Relaxed structures: Imma Ca3GeO(001) on Fm-3m CdF2(110)

1 cell of Ca3GeO(001) on 3 of CdF2(110), with [100] along [1-1-2]; the film is strained by −0.8% and −0.8% in the plane and +0.5% along its normal. The learned potential PET-MAD placed the film on the substrate, for up to three pairs of terminations. DFT then relaxed up to 6 Å on each side of the interface, with the rest of the substrate held and the rest of the film rigid, and the same atoms of each slab alone.

The interface (42 Ca, 30 Cd, 60 F, 14 Ge and 14 O atoms), relaxed in r2SCAN+rVV10:
160
Lattice="3.8031 5.3784 0 -7.6063 5.3784 0 0 0 56" pbc="T T F"
F 0.003 1.417 7.162
F -3.805 3.964 7.155
F -0.002 3.964 7.155
F -3.8 6.795 7.162
F 0.003 6.795 7.162
F -3.805 9.342 7.155
Cd -1.9 2.69 7.352
Cd 1.903 2.69 7.352
Cd -1.9 8.069 7.352
Cd -3.804 5.378 9.003
Cd -0.001 5.378 9.003
Cd 3.802 5.378 9.003
F -5.707 4.059 9.138
F -1.903 4.059 9.138
F 1.9 4.059 9.138
F -5.705 6.697 9.135
F -1.901 6.697 9.135
F 1.902 6.697 9.135
F -0.001 1.342 10.983
Cd -1.903 2.689 11.019
Cd 1.901 2.689 11.019
F -3.805 4.034 10.983
F -0.002 4.034 10.983
F -3.804 6.721 10.983
F -0.001 6.721 10.983
Cd -1.903 8.067 11.019
F -3.805 9.412 10.983
Cd 0 0 12.884
F -1.902 1.345 12.884
F -5.705 4.034 12.884
F -1.902 4.034 12.884
F 1.902 4.034 12.884
Cd -3.803 5.378 12.884
Cd 0 5.378 12.884
F -5.705 6.723 12.884
F -1.902 6.723 12.884
F 0 1.345 14.786
Cd -1.902 2.689 14.786
Cd 1.902 2.689 14.786
F -3.803 4.034 14.786
F 0 4.034 14.786
F -3.803 6.723 14.786
F 0 6.723 14.786
Cd -1.902 8.068 14.786
F -3.803 9.412 14.786
Cd 0 0 16.687
F -1.902 1.345 16.687
F -5.705 4.034 16.687
F -1.902 4.034 16.687
F 1.902 4.034 16.687
Cd -3.803 5.378 16.687
Cd 0 5.378 16.687
F -5.705 6.723 16.687
F -1.902 6.723 16.687
F 0 1.345 18.589
Cd -1.902 2.689 18.589
Cd 1.902 2.689 18.589
F -3.803 4.034 18.589
F 0 4.034 18.589
F -3.803 6.723 18.589
F 0 6.723 18.589
Cd -1.902 8.068 18.589
F -3.803 9.412 18.589
Cd -3.824 5.371 20.391
F -1.91 6.663 20.378
F -1.797 1.297 20.505
Cd 0 5.347 20.453
Cd -7.576 5.364 20.466
F -5.682 4.048 20.559
F -1.93 4.002 20.595
F -5.785 6.75 20.613
F 1.91 4.054 20.747
Cd -1.878 7.92 22.209
Cd -2.006 2.527 22.341
F -3.739 6.542 22.298
F -0.03 6.588 22.299
Cd -5.471 8.078 22.55
F -3.566 9.301 22.896
F 0.112 2.004 22.973
F -3.931 3.696 22.996
F -1.352 4.404 23.383
Cd -3.285 5.471 24.214
F 1.572 4.114 24.357
F -2.136 7.338 24.409
F -2.026 1.695 24.533
F -4.937 7.101 24.695
Ca -0.3 3.133 25.015
Ca -0.188 7.905 25.247
Cd -3.628 9.104 25.195
F -5.046 4.543 25.272
F -2.321 4.027 25.666
Cd 1.821 5.472 26.466
Ca -5.513 6.352 26.771
O 0.003 2.694 27.402
Ge -3.795 9.461 27.716
Ca -1.888 4.156 27.778
O -3.801 5.395 27.796
Ge -0.024 6.672 27.877
Ca -0.767 1.307 29.09
Ca 1.113 3.824 29.071
Ca -3.005 6.876 29.109
Ca -4.814 4.103 29.183
Ca 0.032 6.639 30.709
O 1.945 5.33 30.891
O -1.878 8.04 30.902
Ge -1.869 3.975 30.965
Ge -5.688 6.7 30.955
Ca -3.774 9.409 31.117
Ca -1.082 1.412 32.535
Ca -4.556 3.876 32.531
Ca 0.825 4.1 32.531
Ca -2.654 6.566 32.534
Ca -5.671 6.677 33.921
O 0.034 2.644 34.209
O -3.769 5.335 34.208
Ge 0.033 6.679 34.206
Ge -3.771 9.368 34.206
Ca -1.867 3.99 34.496
Ca -0.752 1.188 35.887
Ca 1.149 3.876 35.884
Ca -4.88 4.1 35.884
Ca -2.983 6.79 35.887
Ca 0.033 6.677 37.273
Ge -1.869 3.99 37.559
O 1.935 5.335 37.56
Ge -5.671 6.679 37.558
O -1.867 8.022 37.561
Ca -3.768 9.368 37.848
Ca -1.082 1.412 39.239
Ca -4.556 3.876 39.236
Ca 0.825 4.1 39.236
Ca -2.654 6.566 39.239
Ca -5.671 6.677 40.625
O 0.034 2.644 40.913
O -3.769 5.335 40.912
Ge 0.033 6.679 40.91
Ge -3.771 9.368 40.911
Ca -1.867 3.99 41.2
Ca -0.752 1.188 42.591
Ca 1.149 3.876 42.588
Ca -4.88 4.1 42.588
Ca -2.983 6.79 42.592
Ca -0.012 6.615 44.054
Ge -1.833 4.043 44.244
O 1.95 5.335 44.234
O -1.875 8.037 44.234
Ge -5.653 6.703 44.27
Ca -3.766 9.373 44.475
Ca -0.957 1.521 45.742
Ca -4.499 4.026 45.741
Ca 0.992 4.118 46.112
Ca -2.702 6.73 46.112
Ge 0.084 6.755 47.409
Ge -3.739 9.417 47.47
O -0.11 2.501 47.635
O -3.863 5.155 47.635
Ca -5.635 6.735 47.571
Ca -1.764 4.14 47.843
Ca -1.22 0.863 48.835
Ca -1.236 8.94 48.833

The strained slab of Imma Ca3GeO(001) alone (42 Ca, 14 Ge and 14 O atoms), relaxed in r2SCAN+rVV10:
70
Lattice="3.8031 5.3784 0 -7.6063 5.3784 0 0 0 35.84" pbc="T T F"
Ca 2.586 6.216 6.642
Ca -1.201 8.893 6.641
Ca -5.554 6.789 7.684
O -0.047 2.44 7.849
O -3.884 5.152 7.849
Ca -1.797 4.034 7.885
Ge 0.094 6.708 8.031
Ge -3.695 9.417 8.058
Ca 1.111 4.004 9.375
Ca -2.794 6.765 9.377
Ca -0.699 1.324 9.721
Ca -4.717 4.165 9.72
Ca 0.055 6.651 11.022
Ge -1.821 3.994 11.183
O 1.951 5.323 11.242
Ge -5.608 6.713 11.219
O -1.828 7.997 11.242
Ca -3.781 9.293 11.428
Ca -1.058 1.388 12.895
Ca -4.532 3.852 12.891
Ca 0.848 4.076 12.891
Ca -2.63 6.542 12.894
Ca -5.648 6.653 14.28
O 0.058 2.619 14.568
O -3.746 5.31 14.568
Ge 0.057 6.655 14.565
Ge -3.747 9.344 14.566
Ca -1.843 3.965 14.856
Ca -0.729 1.164 16.246
Ca 1.172 3.852 16.243
Ca -4.857 4.076 16.243
Ca -2.96 6.766 16.247
Ca 0.057 6.653 17.633
Ge -1.846 3.965 17.918
O 1.959 5.31 17.92
Ge -5.648 6.655 17.917
O -1.844 7.998 17.92
Ca -3.745 9.344 18.208
Ca -1.058 1.388 19.599
Ca -4.532 3.852 19.595
Ca 0.848 4.076 19.595
Ca -2.63 6.542 19.598
Ca -5.648 6.653 20.985
O 0.058 2.619 21.272
O -3.746 5.31 21.272
Ge 0.057 6.655 21.269
Ge -3.747 9.344 21.27
Ca -1.843 3.965 21.56
Ca 1.172 3.852 22.948
Ca -4.857 4.076 22.948
Ca -0.729 1.164 22.951
Ca -2.96 6.766 22.951
Ca 0.012 6.59 24.413
Ge -1.809 4.018 24.604
O 1.973 5.311 24.593
Ge -5.63 6.679 24.63
O -1.852 8.013 24.593
Ca -3.742 9.349 24.835
Ca -0.934 1.496 26.102
Ca -4.476 4.002 26.1
Ca 1.015 4.093 26.471
Ca -2.679 6.705 26.472
Ge 0.108 6.73 27.768
Ge -3.716 9.393 27.83
Ca -5.612 6.71 27.93
O -0.087 2.477 27.995
O -3.84 5.131 27.994
Ca -1.741 4.116 28.203
Ca 2.606 6.217 29.195
Ca -1.213 8.916 29.193
